Relaxed crystal structures

La2PI2 (P-3m1), relaxed in optB86b-vdW:
{"group": "P-3m1", "cell": {"a": 4.297, "c": 10.884}, "sites": [["La", "2d", "1/3", "2/3", 0.148], ["P", "1a", 0, 0, 0], ["I", "2d", "1/3", "2/3", 0.6561]]}

LaPdP (P63/mmc), relaxed in optB86b-vdW:
{"group": "P6_3/mmc", "cell": {"a": 4.272, "c": 7.899}, "sites": [["La", "2a", 0, 0, 0], ["Pd", "2c", "1/3", "2/3", 0.25], ["P", "2d", "1/3", "2/3", 0.75]]}

LaPd2P2 (I4/mmm), relaxed in optB86b-vdW:
{"group": "I4/mmm", "cell": {"a": 4.202, "c": 9.916}, "sites": [["La", "2a", 0, 0, 0], ["Pd", "4d", 0, 0.5, 0.25], ["P", "4e", 0, 0, 0.3857]]}

Sr2LaP2 (P-3m1), relaxed in optB86b-vdW:
{"group": "P-3m1", "cell": {"a": 4.338, "c": 10.737}, "sites": [["La", "1a", 0, 0, 0], ["P", "2d", "1/3", "2/3", 0.1593], ["Sr", "2d", "1/3", "2/3", 0.6919]]}

Ca2LaP2 (P-3m1), relaxed in optB86b-vdW:
{"group": "P-3m1", "cell": {"a": 4.224, "c": 10.085}, "sites": [["La", "1a", 0, 0, 0], ["P", "2d", "1/3", "2/3", 0.1744], ["Ca", "2d", "1/3", "2/3", 0.6845]]}

LaRu2P2 (I4/mmm), relaxed in optB86b-vdW:
{"group": "I4/mmm", "cell": {"a": 4.037, "c": 10.712}, "sites": [["La", "2a", 0, 0, 0], ["Ru", "4d", 0, 0.5, 0.25], ["P", "4e", 0, 0, 0.3588]]}

LaRu2SiP (I4mm), relaxed in optB86b-vdW:
{"group": "I4mm", "cell": {"a": 4.15, "c": 10.001}, "sites": [["La", "2a", 0, 0, 0], ["Ru", "4b", 0, 0.5, 0.2445], ["Si", "2a", 0, 0, 0.3628], ["P", "2a", 0, 0, 0.6336]]}

LaRu2GeP (I4mm), relaxed in optB86b-vdW:
{"group": "I4mm", "cell": {"a": 4.178, "c": 10.157}, "sites": [["La", "2a", 0, 0, 0], ["Ru", "4b", 0, 0.5, 0.2402], ["Ge", "2a", 0, 0, 0.3684], ["P", "2a", 0, 0, 0.6376]]}

LaOs2SiP (I4mm), relaxed in optB86b-vdW:
{"group": "I4mm", "cell": {"a": 4.173, "c": 9.992}, "sites": [["La", "2a", 0, 0, 0], ["Os", "4b", 0, 0.5, 0.2452], ["Si", "2a", 0, 0, 0.3645], ["P", "2a", 0, 0, 0.6335]]}

LaPd2SiP (I4mm), relaxed in optB86b-vdW:
{"group": "I4mm", "cell": {"a": 4.211, "c": 10.044}, "sites": [["La", "2a", 0, 0, 0], ["Pd", "4b", 0, 0.5, 0.2492], ["Si", "2a", 0, 0, 0.376], ["P", "2a", 0, 0, 0.6069]]}

LaPtP (P63/mmc), relaxed in optB86b-vdW:
{"group": "P6_3/mmc", "cell": {"a": 4.23, "c": 8.118}, "sites": [["La", "2a", 0, 0, 0], ["Pt", "2c", "1/3", "2/3", 0.25], ["P", "2d", "1/3", "2/3", 0.75]]}

La2PBr2 (P-3m1), relaxed in optB86b-vdW:
{"group": "P-3m1", "cell": {"a": 4.231, "c": 10.049}, "sites": [["La", "2d", "1/3", "2/3", 0.1628], ["P", "1a", 0, 0, 0], ["Br", "2d", "1/3", "2/3", 0.6513]]}
